Relaxed structures from a DFT study of interstitial N next to interstitial N in GaN (P63mc)

They can include metastable forms, forms that only their symmetry keeps from distorting, and reference structures, such as a clean host or a free molecule. Many lattices were held, and may come from another functional. Learned potentials proposed many of the starting structures, and made any amorphous part.

A supercell with the defect (36 Ga and 38 N atoms, charge +2), relaxed in r2SCAN:
74
Lattice="-7.9599 2.7574 5.1846 7.9599 -2.7574 5.1846 4.7759 8.2721 5.1846" pbc="T T T"
N -0.044 1.911 1.949
Ga -1.597 0.932 2.577
Ga 1.548 1.06 2.62
N -1.506 0.892 4.513
N 1.62 0.913 4.541
N 4.785 0.92 4.548
N -0.014 3.682 4.546
N 3.189 3.671 4.54
N 6.387 -1.84 4.572
N -3.19 3.645 4.556
Ga 4.784 -0.895 5.212
Ga 3.209 1.845 5.177
Ga -2.952 1.869 5.24
Ga 0.041 1.851 5.167
Ga 6.327 1.895 5.195
Ga -1.6 4.606 5.193
Ga 1.584 4.568 5.188
Ga 4.755 4.627 5.186
Ga 2.982 7.34 5.207
N 7.099 6.929 6.585
N 5.955 7.592 6.924
N 0.032 1.868 7.1
N 3.225 1.852 7.117
N 6.348 1.865 7.141
N -4.771 4.544 7.129
N -1.601 4.608 7.137
N 1.6 4.589 7.13
N 4.788 4.633 7.132
N 3.103 7.366 7.14
N 4.766 -0.915 7.157
N -3.029 1.829 7.166
N 8.028 4.462 7.158
N -0.021 7.355 7.164
Ga 1.623 0.988 7.7
Ga -1.468 0.901 7.799
Ga 4.784 0.925 7.787
Ga 7.937 0.973 7.791
Ga 9.616 3.572 7.791
Ga -3.162 3.667 7.793
Ga -0.003 3.701 7.76
Ga 3.193 3.677 7.768
Ga 6.359 3.686 7.795
Ga -4.758 6.395 7.778
Ga -1.608 6.435 7.787
Ga 1.554 6.409 7.782
Ga 4.631 6.414 7.817
Ga 0.012 9.184 7.764
Ga 8.339 6.208 7.88
N 1.498 1.177 9.631
N -3.451 9.162 9.626
N 3.203 3.648 9.713
N 9.449 3.642 9.726
N 6.338 3.673 9.73
N -0.039 3.802 9.707
N 1.657 6.377 9.716
N 4.795 6.43 9.737
N 7.982 6.418 9.736
N -1.6 6.495 9.74
N 0.255 9.048 9.829
Ga -2.363 10.565 10.132
Ga 3.184 1.822 10.367
Ga -0.083 2.039 10.385
Ga 1.629 4.552 10.362
Ga 4.763 4.576 10.363
Ga 7.899 4.567 10.4
Ga 0.076 7.14 10.422
Ga 3.2 7.349 10.365
Ga 6.381 7.352 10.36
N -0.748 9.631 10.497
N 1.619 4.531 12.311
N 4.769 4.567 12.304
N 3.174 7.355 12.301
N 6.374 7.357 12.367
Ga 4.738 6.396 12.88

A supercell with the defect (36 Ga and 38 N atoms, charge +2), relaxed in HSE06:
74
Lattice="-7.9599 2.7574 5.1846 7.9599 -2.7574 5.1846 4.7759 8.2721 5.1846" pbc="T T T"
N -0.044 1.909 1.95
Ga -1.597 0.932 2.578
Ga 1.548 1.061 2.618
N -1.508 0.894 4.515
N 1.619 0.913 4.54
N 4.785 0.92 4.549
N -0.014 3.682 4.546
N 3.187 3.671 4.54
N 6.388 -1.84 4.573
N -3.19 3.646 4.558
Ga 4.785 -0.895 5.211
Ga 3.208 1.845 5.176
Ga -2.952 1.87 5.241
Ga 0.041 1.85 5.166
Ga 6.328 1.893 5.194
Ga -1.599 4.607 5.192
Ga 1.583 4.568 5.187
Ga 4.753 4.626 5.184
Ga 2.983 7.339 5.206
N 5.964 7.587 6.925
N 0.032 1.868 7.101
N 3.222 1.852 7.118
N 6.348 1.864 7.141
N -4.772 4.545 7.129
N -1.6 4.608 7.137
N 1.599 4.59 7.13
N 4.787 4.632 7.132
N 3.104 7.366 7.14
N 4.765 -0.915 7.158
N -3.03 1.828 7.168
N 8.028 4.464 7.159
N -0.021 7.356 7.164
Ga 1.621 0.988 7.7
Ga -1.468 0.902 7.797
Ga 4.783 0.925 7.786
Ga 7.937 0.971 7.79
Ga 9.613 3.572 7.789
Ga -3.162 3.668 7.792
Ga -0.004 3.702 7.759
Ga 3.191 3.677 7.766
Ga 6.359 3.684 7.794
Ga -4.759 6.397 7.776
Ga -1.608 6.435 7.786
Ga 1.555 6.41 7.781
Ga 4.631 6.414 7.814
Ga 0.01 9.185 7.759
Ga 8.344 6.206 7.88
N 1.497 1.168 9.633
N -3.445 9.167 9.628
N 9.452 3.644 9.726
N 3.202 3.65 9.714
N 6.339 3.673 9.731
N -0.039 3.797 9.709
N 1.654 6.379 9.717
N 4.793 6.43 9.735
N 7.984 6.417 9.735
N -1.6 6.493 9.741
N 0.248 9.053 9.837
Ga -2.358 10.561 10.136
Ga 3.183 1.824 10.366
Ga -0.081 2.037 10.385
Ga 1.628 4.554 10.361
Ga 4.763 4.577 10.362
Ga 7.9 4.566 10.398
Ga 0.076 7.14 10.423
Ga 3.199 7.35 10.365
Ga 6.38 7.351 10.356
N -0.745 9.628 10.511
N -0.859 9.687 11.766
N 1.618 4.533 12.311
N 4.769 4.569 12.305
N 3.173 7.355 12.301
N 6.374 7.357 12.366
Ga 4.736 6.397 12.881

A supercell with the defect (36 Ga and 38 N atoms, charge +2), relaxed in PBEsol:
74
Lattice="-7.9599 2.7574 5.1846 7.9599 -2.7574 5.1846 4.7759 8.2721 5.1846" pbc="T T T"
N -0.044 1.911 1.949
Ga -1.597 0.932 2.577
Ga 1.547 1.062 2.621
N -1.504 0.891 4.511
N 1.62 0.914 4.542
N 4.785 0.921 4.548
N -0.013 3.683 4.545
N 3.19 3.673 4.54
N 6.386 -1.839 4.571
N -3.189 3.644 4.556
Ga 4.783 -0.895 5.212
Ga 3.21 1.846 5.178
Ga -2.949 1.868 5.24
Ga 0.04 1.851 5.167
Ga 6.327 1.895 5.195
Ga -1.599 4.606 5.193
Ga 1.585 4.568 5.188
Ga 4.756 4.627 5.187
Ga 2.983 7.341 5.206
N 7.097 6.93 6.595
N 5.955 7.593 6.928
N 0.031 1.868 7.1
N 3.225 1.853 7.117
N 6.348 1.866 7.14
N -4.771 4.544 7.13
N -1.601 4.607 7.137
N 1.6 4.588 7.13
N 4.788 4.633 7.132
N 3.103 7.366 7.139
N 4.766 -0.915 7.157
N -3.029 1.829 7.164
N 8.028 4.461 7.156
N -0.021 7.355 7.164
Ga 1.622 0.988 7.699
Ga -1.468 0.9 7.799
Ga 4.785 0.925 7.787
Ga 7.937 0.974 7.791
Ga 9.615 3.573 7.791
Ga -3.162 3.666 7.793
Ga -0.004 3.701 7.76
Ga 3.193 3.677 7.768
Ga 6.359 3.686 7.795
Ga -4.757 6.395 7.778
Ga -1.608 6.435 7.787
Ga 1.554 6.408 7.78
Ga 4.63 6.415 7.817
Ga 0.011 9.185 7.763
Ga 8.339 6.208 7.881
N 1.499 1.179 9.629
N -3.451 9.162 9.624
N 3.202 3.647 9.713
N 9.449 3.642 9.725
N 6.338 3.672 9.73
N -0.04 3.801 9.707
N 1.658 6.375 9.715
N 4.794 6.429 9.738
N 7.983 6.417 9.737
N -1.6 6.495 9.74
N 0.252 9.05 9.83
Ga -2.362 10.565 10.131
Ga 3.184 1.82 10.368
Ga -0.083 2.038 10.386
Ga 1.629 4.551 10.363
Ga 4.762 4.575 10.363
Ga 7.899 4.566 10.399
Ga 0.078 7.138 10.421
Ga 3.199 7.349 10.366
Ga 6.38 7.351 10.358
N -0.748 9.631 10.5
N 1.619 4.531 12.311
N 4.77 4.567 12.304
N 3.172 7.355 12.3
N 6.374 7.357 12.365
Ga 4.738 6.397 12.88

A supercell with the defect (36 Ga and 38 N atoms, charge +2), relaxed in RPBE:
74
Lattice="-7.9599 2.7574 5.1846 7.9599 -2.7574 5.1846 4.7759 8.2721 5.1846" pbc="T T T"
N -0.044 1.913 1.951
Ga -1.596 0.932 2.574
Ga 1.55 1.062 2.622
N -1.501 0.889 4.509
N 1.623 0.911 4.543
N 4.787 0.919 4.548
N -0.014 3.682 4.546
N 3.191 3.671 4.541
N 6.39 -1.841 4.575
N -3.19 3.642 4.556
Ga 4.784 -0.896 5.214
Ga 3.211 1.845 5.177
Ga -2.947 1.867 5.241
Ga 0.043 1.85 5.165
Ga 6.324 1.9 5.196
Ga -1.601 4.605 5.192
Ga 1.585 4.566 5.188
Ga 4.757 4.629 5.189
Ga 2.974 7.337 5.21
N 7.096 6.931 6.587
N 5.95 7.596 6.925
N 0.032 1.869 7.099
N 3.229 1.852 7.116
N 6.348 1.867 7.141
N -4.769 4.541 7.13
N -1.601 4.608 7.136
N 1.602 4.587 7.129
N 4.789 4.633 7.133
N 3.102 7.365 7.141
N 4.765 -0.915 7.158
N -3.027 1.828 7.167
N 8.027 4.459 7.157
N -0.022 7.356 7.165
Ga 1.626 0.989 7.697
Ga -1.463 0.899 7.802
Ga 4.786 0.924 7.788
Ga 7.937 0.977 7.793
Ga 9.618 3.569 7.79
Ga -3.161 3.665 7.794
Ga -0.004 3.701 7.758
Ga 3.195 3.677 7.768
Ga 6.358 3.688 7.796
Ga -4.755 6.392 7.779
Ga -1.608 6.434 7.787
Ga 1.552 6.407 7.781
Ga 4.631 6.414 7.82
Ga 0.01 9.185 7.767
Ga 8.342 6.205 7.884
N 1.5 1.189 9.628
N -3.459 9.157 9.622
N 3.204 3.645 9.713
N 9.441 3.64 9.724
N 6.336 3.672 9.73
N -0.041 3.81 9.705
N 1.661 6.374 9.715
N 4.797 6.429 9.74
N 7.98 6.419 9.739
N -1.601 6.5 9.739
N 0.256 9.048 9.822
Ga -2.378 10.574 10.123
Ga 3.186 1.817 10.369
Ga -0.084 2.048 10.389
Ga 1.632 4.549 10.362
Ga 4.761 4.575 10.363
Ga 7.894 4.568 10.402
Ga 0.078 7.137 10.421
Ga 3.2 7.349 10.365
Ga 6.381 7.352 10.363
N -0.752 9.634 10.488
N 1.621 4.527 12.31
N 4.77 4.565 12.303
N 3.171 7.356 12.3
N 6.374 7.358 12.369
Ga 4.739 6.395 12.877
